Relaxed structures from a DFT study of these cases:
- a regular Si-Si bond with added H near the interface of SiO2 on Si(001) (model 2)
- a regular Si-Si bond near the interface of SiO2 on Si(001) (model 2)

They can include metastable forms and reference structures, such as a clean host or a free molecule. Learned potentials proposed many of the starting structures, and made any amorphous part.

A periodic cell (H7O84Si167, charge +1), relaxed in HSE06:
258
Lattice="12.1738 0 0 0 12.1738 0 0.0833 -0.0539 29.9199" pbc="T T T"
H 12.1 8.16 0.075
Si 9.047 6.944 0.235
Si 7.032 10.745 0.552
Si 4.106 5.251 0.685
O 7.834 7.925 0.694
Si 0.931 0.405 0.84
O 8.594 5.572 0.96
Si 10.052 3.008 1.111
O 3.887 6.798 1.09
Si 11.143 7.748 1.113
H 3.523 1.225 1.17
Si 4.911 1.753 1.243
Si 0.01 4.098 1.237
O 2.042 11.428 1.173
Si 10.911 11.639 1.286
O 2.982 9.098 1.91
Si 7.307 8.846 1.959
Si 6.151 0.048 2.225
Si 1.125 2.337 2.307
Si 8.73 4.587 2.256
Si 4.738 3.756 2.382
Si 3.539 7.651 2.433
Si 9.918 1.148 2.499
Si 12.04 6.066 2.483
Si 10.988 9.649 2.485
Si 2.511 10.561 2.473
Si 5.584 8.006 3.525
Si 7.926 0.66 3.648
Si 6.734 4.269 3.551
Si 9.025 9.189 3.634
Si 4.355 11.494 3.624
Si 2.953 3.003 3.683
Si 1.788 6.673 3.712
Si 10.266 5.456 3.84
Si 0.632 10.217 3.84
Si 11.644 1.814 3.884
Si 6.125 6.126 4.904
Si 3.674 1.162 4.976
Si 7.302 2.475 5
Si 4.934 9.715 5.028
Si 8.485 10.994 5.026
Si 2.385 4.834 5.053
Si 9.629 7.351 5.053
Si 0.042 12.104 5.131
Si 10.967 3.652 5.167
Si 1.216 8.424 5.176
Si 4.284 5.476 6.307
Si 1.889 0.561 6.413
Si 5.479 1.827 6.352
Si 9.107 3.03 6.429
Si 7.849 6.702 6.41
Si 11.492 7.884 6.434
Si 3.097 9.089 6.405
Si 6.699 10.36 6.41
Si 10.329 11.538 6.403
Si 0.613 4.268 6.487
Si 6.088 0.011 7.738
Si 4.874 3.657 7.714
Si 3.673 7.266 7.742
Si 9.735 1.19 7.76
Si 1.245 2.394 7.765
Si 8.494 4.87 7.763
Si 12.134 6.087 7.814
Si 7.271 8.53 7.769
Si 10.928 9.727 7.776
Si 2.472 10.916 7.765
Si 7.917 0.579 9.103
Si 11.581 1.776 9.112
Si 3.059 3.034 9.109
Si 6.682 4.243 9.118
Si 10.312 5.456 9.149
Si 1.824 6.713 9.112
Si 5.456 7.913 9.126
Si 9.101 9.12 9.12
Si 0.609 10.334 9.102
Si 4.279 11.568 9.107
Si 2.43 4.872 10.444
Si 3.656 1.196 10.478
Si 7.282 2.381 10.453
Si 10.939 3.596 10.455
Si 6.091 6.092 10.463
Si 9.717 7.314 10.477
Si 1.212 8.537 10.487
Si 4.854 9.755 10.473
Si 8.522 10.944 10.484
Si 12.191 12.131 10.501
Si 5.478 1.772 11.841
Si 9.114 2.945 11.797
Si 0.594 4.247 11.779
Si 4.265 5.472 11.794
Si 7.905 6.722 11.835
Si 11.533 7.94 11.834
Si 3.023 9.192 11.842
Si 6.678 10.373 11.816
Si 1.851 0.565 11.865
Si 10.36 11.51 11.861
Si 1.24 2.44 13.129
Si 4.889 3.634 13.134
Si 8.482 4.805 13.067
Si 12.109 6.076 13.111
Si 3.666 7.335 13.095
Si 9.711 1.136 13.209
Si 7.316 8.597 13.181
Si 10.976 9.72 13.303
Si 2.432 10.946 13.336
Si 6.028 12.119 13.252
Si 1.802 6.712 14.348
Si 10.273 5.374 14.438
Si 11.595 1.807 14.45
Si 3.086 3.012 14.473
Si 6.717 4.228 14.486
Si 5.477 7.96 14.469
Si 7.866 0.516 14.582
Si 9.089 9.238 14.653
Si 0.586 10.38 14.748
Si 4.269 11.493 14.743
Si 9.184 7.091 15.607
Si 2.551 4.958 15.652
Si 6.242 6.158 15.729
Si 7.397 2.434 15.835
Si 10.969 3.598 15.812
Si 1.307 8.402 15.904
Si 12.152 0.165 16.023
Si 3.67 1.274 15.952
Si 4.904 9.569 16.105
Si 8.477 11.009 16.165
O 7.772 6.642 16.319
H 10.326 7.277 16.756
Si 0.664 4.431 16.938
Si 4.203 6.006 17.006
Si 10.105 0.28 17.246
Si 5.571 1.974 17.183
Si 9.333 2.595 17.189
Si 11.907 7.347 17.275
Si 3.291 8.221 17.289
Si 1.814 0.89 17.35
O 0.09 5.836 17.639
Si 6.774 9.955 17.55
O 5.335 3.328 18.05
O 6.028 0.831 18.231
H 2.18 11.915 18.213
Si 1.502 2.97 18.524
O 9.103 3.356 18.642
O 11.508 8.112 18.604
Si 4.299 4.391 18.687
O 2.99 8.489 18.88
O 2.927 3.596 19.027
Si 6.025 11.606 19.024
O 9.995 10.147 19.13
O 8.942 7.826 19.325
Si 7.383 8.385 19.335
Si 10.515 11.657 19.401
O 6.327 7.149 19.507
Si 10.323 8.644 19.563
O 4.537 11.377 19.622
O 0.514 2.946 19.799
O 12.079 11.718 19.852
O 4.925 4.959 20.056
Si 8.912 3.192 20.25
O 7.067 11.689 20.258
O 7.915 1.958 20.523
Si 2.959 8.316 20.5
Si 5.432 6.376 20.642
H 7.254 9.208 20.556
O 9.645 0.023 20.651
O 2.34 0.022 20.801
O 10.342 2.862 20.912
Si 8.128 0.444 21.039
O 8.271 4.482 20.987
O 4.115 7.271 20.965
O 1.466 7.896 20.956
O 10.994 8.654 21.012
Si 3.666 11.27 20.977
Si 11.918 2.758 21.201
O 3.257 9.731 21.188
Si 0.767 12.111 21.183
O 0.197 1.322 21.775
O 11.735 6.376 21.831
Si 12.229 7.905 21.759
O 6.348 5.996 21.923
O 4.556 11.707 22.236
O 0.114 3.857 22.298
Si 7.365 4.782 22.315
O 0.642 10.976 22.292
H 7.948 0.307 22.483
O 6.595 3.421 22.748
Si 12.015 5.284 22.976
O 0.153 8.638 23.201
O 8.267 5.214 23.588
Si 12.237 10.216 23.579
O 4.994 1.565 23.737
O 1.16 5.774 23.74
Si 4.62 0.004 23.777
O 10.724 10.739 23.809
O 10.819 5.301 24.039
Si 6.123 2.645 24.093
O 3.172 11.923 24.445
Si 9.432 4.79 24.64
O 5.737 11.387 24.613
O 7.345 1.869 24.83
O 9.562 3.18 24.761
O 8.221 10.626 24.793
O 0.988 10.518 24.871
O 3.238 5.224 25.036
O 5.611 6.349 24.964
O 6.334 8.872 24.97
Si 9.736 11.094 25.043
O 5.479 3.741 25.073
O 9.665 0.536 25.228
Si 1.656 5.402 25.217
Si 6.738 10.383 25.361
Si 8.842 1.915 25.456
Si 4.747 5.095 25.507
Si 2.401 10.994 25.511
O 0.978 3.98 25.637
Si 6.045 7.595 25.896
O 3.311 9.72 25.906
O 9.193 5.466 26.091
O 1.275 6.62 26.214
O 10.322 10.191 26.244
O 2.91 2.456 26.572
O 7.366 7.236 26.75
Si 1.38 2.912 26.794
O 0.45 1.564 26.854
O 4.845 7.902 26.928
O 2.149 11.771 26.898
O 8.77 2.209 27.039
O 6.664 10.546 26.988
O 4.745 5.149 27.121
H 3.619 2.631 27.197
Si 8.269 6.02 27.299
Si 3.73 8.994 27.299
O 12.022 8.507 27.515
Si 1.091 7.433 27.603
Si 11.135 9.879 27.592
Si 0.904 0.235 27.696
O 7.305 4.803 27.783
O 2.426 8.293 27.94
O 12.015 11.209 27.875
O 5.424 2.908 28.103
O 1.159 3.697 28.172
Si 5.77 4.498 28.166
O 5.487 0.283 28.292
O 4.428 10.035 28.337
Si 5.831 10.862 28.369
O 9.292 0.154 28.532
O 9.135 6.585 28.549
Si 8.869 1.714 28.556
O 0.915 6.284 28.748
O 10.012 9.791 28.779
Si 5.853 1.663 29.059
O 1.271 0.737 29.193
O 7.446 1.799 29.307
Si 1.303 4.797 29.32
O 9.854 2.652 29.426
O 5.477 5.117 29.62
Si 9.399 11.091 29.606
O 2.862 4.739 29.802

A periodic cell (H7O84Si167, net moment 1 μB), relaxed in HSE06:
258
Lattice="12.1738 0 0 0 12.1738 0 0.0833 -0.0539 29.9199" pbc="T T T"
H 12.112 8.156 0.064
Si 9.058 6.937 0.22
Si 7.037 10.739 0.548
Si 4.118 5.249 0.681
O 7.846 7.918 0.683
Si 0.942 0.398 0.829
O 8.611 5.564 0.947
Si 10.065 3.002 1.105
O 3.906 6.799 1.079
Si 11.156 7.742 1.103
H 3.537 1.221 1.173
Si 4.924 1.751 1.242
Si 0.024 4.091 1.23
O 2.056 11.422 1.161
Si 10.921 11.632 1.275
O 3.001 9.096 1.897
Si 7.323 8.837 1.952
Si 6.166 0.045 2.22
Si 8.747 4.583 2.248
Si 1.142 2.33 2.298
Si 4.753 3.755 2.377
Si 3.557 7.65 2.425
Si 9.937 1.141 2.493
Si 12.058 6.061 2.474
Si 11.004 9.642 2.475
Si 2.527 10.558 2.463
Si 6.752 4.265 3.543
Si 5.602 8.001 3.517
Si 7.945 0.653 3.64
Si 9.042 9.181 3.626
Si 4.371 11.489 3.615
Si 2.969 2.998 3.676
Si 1.806 6.671 3.702
Si 10.285 5.449 3.833
Si 0.649 10.212 3.831
Si 11.664 1.806 3.879
Si 6.146 6.121 4.897
Si 3.697 1.157 4.967
Si 7.325 2.469 4.991
Si 2.405 4.832 5.044
Si 9.65 7.344 5.047
Si 4.955 9.712 5.019
Si 8.505 10.987 5.018
Si 0.065 12.098 5.128
Si 10.988 3.646 5.162
Si 1.236 8.421 5.169
Si 5.504 1.82 6.343
Si 4.307 5.47 6.299
Si 1.918 0.554 6.407
Si 9.127 3.023 6.425
Si 7.87 6.695 6.404
Si 11.515 7.878 6.43
Si 3.12 9.085 6.397
Si 6.72 10.354 6.403
Si 10.349 11.531 6.396
Si 0.635 4.266 6.481
Si 6.111 0.005 7.731
Si 4.906 3.652 7.702
Si 3.696 7.261 7.733
Si 9.755 1.181 7.755
Si 1.281 2.393 7.752
Si 8.517 4.864 7.759
Si 12.157 6.082 7.814
Si 7.292 8.524 7.761
Si 10.948 9.72 7.771
Si 2.505 10.911 7.764
Si 7.935 0.568 9.102
Si 11.615 1.772 9.085
Si 3.099 3.029 9.098
Si 6.707 4.238 9.117
Si 10.332 5.454 9.147
Si 1.853 6.707 9.108
Si 5.479 7.903 9.119
Si 9.119 9.113 9.115
Si 0.635 10.327 9.089
Si 4.314 11.559 9.114
Si 10.984 3.586 10.43
Si 2.482 4.867 10.435
Si 3.695 1.196 10.477
Si 7.313 2.377 10.451
Si 6.117 6.09 10.463
Si 9.727 7.31 10.48
Si 1.23 8.531 10.478
Si 4.887 9.737 10.478
Si 8.535 10.932 10.485
Si 0.047 12.133 10.476
Si 0.641 4.246 11.748
Si 1.876 0.569 11.847
Si 9.167 2.929 11.771
Si 4.303 5.479 11.811
Si 7.919 6.709 11.85
Si 11.549 7.936 11.824
Si 3.042 9.186 11.832
Si 6.713 10.321 11.844
Si 10.39 11.509 11.828
Si 5.514 1.769 11.854
Si 8.562 4.789 13.035
Si 1.266 2.444 13.111
Si 12.147 6.062 13.075
Si 3.679 7.346 13.109
Si 9.742 1.119 13.191
Si 4.947 3.646 13.159
Si 6.047 12.089 13.246
Si 7.363 8.556 13.251
Si 10.992 9.736 13.272
Si 2.443 10.95 13.314
Si 1.791 6.768 14.345
Si 11.618 1.809 14.437
Si 10.324 5.388 14.418
Si 3.102 3.046 14.458
Si 6.882 4.05 14.457
Si 5.45 8.036 14.494
Si 7.917 0.398 14.559
Si 9.184 9.15 14.681
Si 0.602 10.373 14.715
Si 4.26 11.521 14.734
Si 2.436 4.96 15.619
O 6.761 5.175 15.638
Si 7.419 2.261 15.829
Si 10.951 3.586 15.787
Si 9.797 7.183 15.776
Si 3.652 1.3 15.926
Si 1.248 8.432 15.931
Si 12.168 0.149 15.982
Si 5.94 6.485 16.119
Si 4.859 9.634 16.132
Si 8.538 10.933 16.153
Si 0.592 4.466 16.942
Si 3.879 6.064 17.08
H 6.845 7.173 17.072
Si 11.696 7.344 17.101
Si 10.134 0.252 17.216
Si 5.53 2.005 17.17
Si 9.338 2.557 17.168
Si 1.796 0.913 17.318
Si 3.181 8.327 17.312
Si 6.758 10.021 17.545
O 0.068 5.887 17.6
O 5.276 3.435 17.907
H 2.183 11.96 18.203
O 5.887 0.944 18.342
Si 1.47 2.988 18.5
O 11.381 8.121 18.481
O 9.098 3.316 18.628
Si 4.228 4.413 18.666
O 2.955 8.628 18.913
O 2.914 3.536 19.047
Si 5.997 11.663 19.023
O 9.92 10.157 19.162
O 8.847 7.846 19.344
Si 7.312 8.449 19.358
Si 10.507 11.645 19.377
Si 10.26 8.628 19.5
O 6.257 7.215 19.552
O 4.537 11.316 19.644
O 0.481 2.935 19.78
O 12.071 11.679 19.843
O 4.922 4.954 20.019
Si 8.899 3.206 20.237
O 7.059 11.73 20.247
Si 2.921 8.34 20.509
O 9.652 0.081 20.61
O 7.898 1.987 20.554
Si 5.378 6.377 20.635
H 7.189 9.266 20.584
O 2.331 -0.002 20.803
O 10.324 2.907 20.931
O 1.427 7.913 20.943
O 10.953 8.609 20.947
Si 8.134 0.464 21.025
O 8.238 4.501 20.959
O 4.035 7.238 20.953
Si 3.658 11.248 20.992
Si 11.902 2.754 21.186
Si 0.753 12.096 21.165
O 3.252 9.717 21.271
O 0.172 1.308 21.748
Si 12.18 7.892 21.714
O 11.724 6.351 21.808
O 6.29 5.981 21.922
O 4.555 11.726 22.237
O 0.131 3.837 22.296
Si 7.334 4.785 22.29
O 0.626 10.975 22.291
H 7.976 0.294 22.47
O 6.582 3.416 22.746
Si 12.01 5.269 22.955
O 0.085 8.625 23.165
O 8.248 5.218 23.562
Si 12.212 10.197 23.558
O 1.145 5.77 23.734
Si 4.602 0.008 23.777
O 4.97 1.572 23.758
O 10.707 10.743 23.805
O 10.808 5.286 24.015
Si 6.11 2.647 24.09
O 3.151 11.909 24.434
Si 9.414 4.791 24.609
O 5.717 11.395 24.625
O 9.538 3.18 24.745
O 7.327 1.867 24.835
O 8.206 10.629 24.791
O 0.974 10.475 24.854
O 3.227 5.224 25.033
O 5.599 6.357 24.965
O 6.319 8.877 24.969
Si 9.722 11.095 25.036
O 5.476 3.749 25.072
O 9.651 0.537 25.226
Si 1.644 5.401 25.207
Si 8.828 1.916 25.449
Si 6.723 10.389 25.36
Si 4.737 5.099 25.503
Si 2.382 10.971 25.49
O 0.972 3.979 25.637
Si 6.037 7.6 25.896
O 3.304 9.708 25.897
O 9.181 5.471 26.064
O 1.267 6.622 26.205
O 10.309 10.189 26.237
O 2.906 2.434 26.555
O 7.362 7.242 26.744
O 0.445 1.561 26.849
Si 1.381 2.906 26.785
O 4.842 7.903 26.937
O 2.128 11.752 26.877
O 8.772 2.213 27.033
O 6.659 10.543 26.988
O 4.734 5.146 27.118
H 3.626 2.626 27.162
Si 8.266 6.02 27.281
Si 3.723 8.995 27.296
O 12.015 8.505 27.508
Si 1.084 7.43 27.596
Si 11.125 9.876 27.582
Si 0.897 0.227 27.684
O 7.3 4.802 27.761
O 2.418 8.293 27.936
O 12.001 11.208 27.868
O 5.424 2.905 28.093
O 1.18 3.688 28.167
Si 5.769 4.495 28.155
O 5.49 0.281 28.291
O 4.418 10.041 28.331
Si 5.828 10.859 28.369
O 9.29 0.152 28.525
Si 8.873 1.714 28.549
O 9.137 6.576 28.533
O 0.915 6.275 28.736
O 10.005 9.786 28.772
Si 5.856 1.663 29.055
O 1.279 0.724 29.179
O 7.449 1.805 29.298
Si 1.312 4.792 29.314
O 9.862 2.647 29.419
O 5.486 5.111 29.61
Si 9.399 11.089 29.601
O 2.871 4.744 29.797

A periodic cell (H7O84Si167, net moment 1 μB), relaxed in HSE06:
258
Lattice="12.1738 0 0 0 12.1738 0 0.0833 -0.0539 29.9199" pbc="T T T"
H 12.097 8.154 0.073
Si 9.048 6.938 0.237
Si 7.032 10.74 0.553
Si 4.108 5.247 0.689
O 7.835 7.918 0.697
Si 0.937 0.398 0.834
O 8.597 5.563 0.957
Si 10.055 3.002 1.112
O 3.889 6.795 1.094
Si 11.145 7.743 1.117
H 3.53 1.224 1.165
Si 4.917 1.75 1.245
Si 0.013 4.093 1.241
O 2.047 11.422 1.174
Si 10.915 11.633 1.283
O 2.986 9.094 1.912
Si 7.31 8.841 1.963
Si 6.154 0.043 2.229
Si 1.131 2.331 2.306
Si 8.735 4.582 2.259
Si 4.743 3.752 2.386
Si 3.543 7.648 2.44
Si 9.924 1.141 2.499
Si 12.045 6.061 2.487
Si 10.993 9.645 2.487
Si 2.515 10.557 2.478
Si 5.588 8.005 3.53
Si 6.739 4.267 3.556
Si 9.029 9.187 3.637
Si 4.358 11.491 3.63
Si 7.931 0.657 3.651
Si 2.957 2.999 3.688
Si 1.792 6.67 3.718
Si 10.27 5.452 3.843
Si 0.635 10.214 3.845
Si 11.65 1.807 3.885
Si 6.13 6.125 4.91
Si 3.679 1.16 4.984
Si 7.308 2.473 5.005
Si 4.939 9.714 5.036
Si 8.49 10.993 5.03
Si 2.389 4.83 5.06
Si 9.634 7.348 5.056
Si 0.047 12.1 5.138
Si 10.972 3.647 5.169
Si 1.219 8.421 5.181
Si 4.289 5.476 6.314
Si 1.894 0.557 6.423
Si 5.486 1.827 6.36
Si 9.113 3.027 6.436
Si 7.855 6.702 6.416
Si 11.495 7.883 6.44
Si 3.1 9.087 6.412
Si 6.706 10.36 6.418
Si 10.333 11.538 6.41
Si 0.615 4.264 6.495
Si 6.099 0.012 7.748
Si 4.88 3.659 7.721
Si 9.74 1.189 7.772
Si 1.246 2.389 7.776
Si 8.504 4.869 7.768
Si 12.137 6.085 7.82
Si 3.679 7.266 7.752
Si 7.279 8.531 7.777
Si 10.928 9.726 7.782
Si 2.479 10.911 7.776
Si 7.925 0.579 9.121
Si 11.582 1.773 9.131
Si 3.061 3.038 9.113
Si 6.693 4.244 9.123
Si 1.825 6.715 9.118
Si 5.466 7.912 9.134
Si 9.106 9.119 9.134
Si 0.608 10.335 9.107
Si 4.292 11.562 9.114
Si 10.317 5.46 9.16
Si 3.662 1.196 10.47
Si 7.295 2.389 10.467
Si 10.944 3.601 10.469
Si 2.426 4.875 10.451
Si 6.111 6.094 10.469
Si 9.723 7.315 10.495
Si 1.205 8.54 10.491
Si 4.877 9.754 10.489
Si 8.531 10.943 10.505
Si 12.187 12.123 10.52
Si 5.481 1.764 11.836
Si 9.121 2.964 11.82
Si 0.588 4.269 11.802
Si 4.275 5.474 11.781
Si 3.023 9.204 11.827
Si 1.859 0.576 11.859
Si 7.915 6.72 11.86
Si 11.536 7.944 11.857
Si 6.705 10.351 11.854
Si 10.363 11.491 11.897
Si 1.24 2.447 13.126
Si 4.885 3.627 13.116
Si 8.507 4.821 13.109
Si 3.664 7.343 13.06
Si 9.719 1.142 13.215
Si 12.089 6.087 13.151
Si 7.363 8.583 13.237
Si 2.443 10.962 13.323
Si 6.041 12.12 13.257
Si 10.971 9.699 13.356
Si 1.817 6.745 14.331
Si 5.458 7.963 14.436
Si 11.6 1.821 14.456
Si 3.082 3.03 14.466
Si 6.701 4.218 14.467
Si 10.256 5.45 14.525
Si 7.879 0.513 14.589
Si 0.622 10.384 14.741
Si 4.277 11.497 14.742
Si 9.143 9.129 14.773
Si 2.518 4.973 15.639
Si 6.156 6.138 15.685
Si 7.394 2.435 15.834
Si 10.969 3.619 15.805
Si 3.668 1.288 15.937
Si 9.178 7.022 15.909
Si 1.384 8.439 15.895
Si 12.165 0.17 16.01
Si 4.933 9.57 16.094
Si 8.51 10.997 16.155
O 7.607 6.628 16.322
Si 0.626 4.515 16.942
Si 4.164 6.01 16.986
Si 11.779 7.385 16.976
Si 10.116 0.288 17.232
Si 5.562 1.982 17.177
Si 9.34 2.604 17.176
Si 1.802 0.95 17.332
H 9.736 6.883 17.283
Si 3.325 8.243 17.27
Si 6.797 9.969 17.533
O 0.067 5.94 17.581
O 5.319 3.336 18.042
O 5.998 0.843 18.238
H 2.171 12.006 18.234
O 11.357 8.252 18.273
Si 1.48 3.04 18.505
O 9.111 3.355 18.64
Si 4.289 4.409 18.671
O 3.047 8.516 18.87
O 2.915 3.623 19.031
Si 6.031 11.606 19.008
O 9.914 10.19 19.185
Si 7.369 8.398 19.324
O 8.92 7.844 19.353
Si 10.319 8.661 19.424
Si 10.501 11.679 19.395
O 6.339 7.137 19.489
O 4.551 11.352 19.622
O 0.505 2.978 19.796
O 12.072 11.712 19.841
O 4.926 4.963 20.047
Si 8.915 3.204 20.243
O 7.078 11.708 20.243
O 7.9 1.987 20.531
Si 2.995 8.314 20.478
H 7.189 9.215 20.544
O 9.658 0.092 20.646
Si 5.449 6.375 20.624
O 2.345 0.02 20.788
O 11.105 8.598 20.816
O 10.339 2.883 20.925
O 1.522 7.829 20.929
Si 8.128 0.468 21.026
O 8.278 4.495 20.988
O 4.155 7.29 20.969
Si 3.666 11.261 20.965
Si 11.917 2.768 21.193
O 3.24 9.729 21.196
Si 0.768 12.117 21.157
Si 0.085 7.871 21.67
O 0.203 1.328 21.752
O 11.742 6.353 21.807
O 6.351 5.994 21.92
O 4.554 11.706 22.228
O 0.118 3.843 22.318
Si 7.365 4.782 22.308
O 0.642 10.996 22.283
H 7.944 0.318 22.47
O 6.594 3.42 22.748
Si 12.015 5.281 22.968
O 0.127 8.631 23.107
Si 12.232 10.194 23.534
O 8.259 5.207 23.595
O 4.994 1.558 23.744
O 1.153 5.775 23.744
Si 4.615 -0.004 23.768
O 10.721 10.716 23.797
O 10.815 5.309 24.031
Si 6.124 2.641 24.089
O 3.167 11.907 24.434
Si 9.433 4.787 24.634
O 5.731 11.379 24.61
O 7.349 1.869 24.829
O 9.571 3.177 24.758
O 0.99 10.462 24.836
O 8.22 10.621 24.79
O 3.234 5.214 25.039
O 5.607 6.346 24.965
O 6.335 8.866 24.972
Si 9.739 11.084 25.029
O 5.478 3.734 25.074
O 9.67 0.528 25.214
Si 1.652 5.397 25.216
Si 8.85 1.909 25.447
Si 6.736 10.38 25.357
Si 4.745 5.088 25.504
Si 2.39 10.967 25.484
O 0.978 3.975 25.643
Si 6.045 7.589 25.896
O 3.312 9.705 25.897
O 9.197 5.457 26.092
O 1.276 6.616 26.216
O 10.322 10.186 26.236
O 2.904 2.434 26.588
O 7.367 7.227 26.747
Si 1.377 2.906 26.799
O 0.444 1.559 26.856
O 4.848 7.898 26.933
O 2.123 11.747 26.869
O 8.783 2.2 27.032
O 6.664 10.544 26.984
O 4.744 5.143 27.119
H 3.621 2.642 27.191
Si 8.271 6.012 27.297
Si 3.73 8.991 27.295
O 12.021 8.504 27.514
Si 1.091 7.429 27.604
Si 11.129 9.873 27.587
Si 0.9 0.224 27.687
O 7.304 4.796 27.781
O 2.426 8.292 27.939
O 12.004 11.206 27.876
O 5.421 2.906 28.104
O 1.157 3.694 28.176
Si 5.769 4.495 28.166
O 5.49 0.281 28.291
O 4.425 10.037 28.329
Si 5.832 10.859 28.367
O 9.291 0.148 28.532
O 9.134 6.579 28.55
Si 8.874 1.71 28.552
O 0.917 6.28 28.749
O 10.005 9.785 28.773
Si 5.855 1.661 29.059
O 1.284 0.718 29.184
O 7.448 1.802 29.297
Si 1.304 4.794 29.325
O 9.857 2.647 29.425
O 5.477 5.116 29.618
Si 9.398 11.085 29.607
O 2.865 4.737 29.801
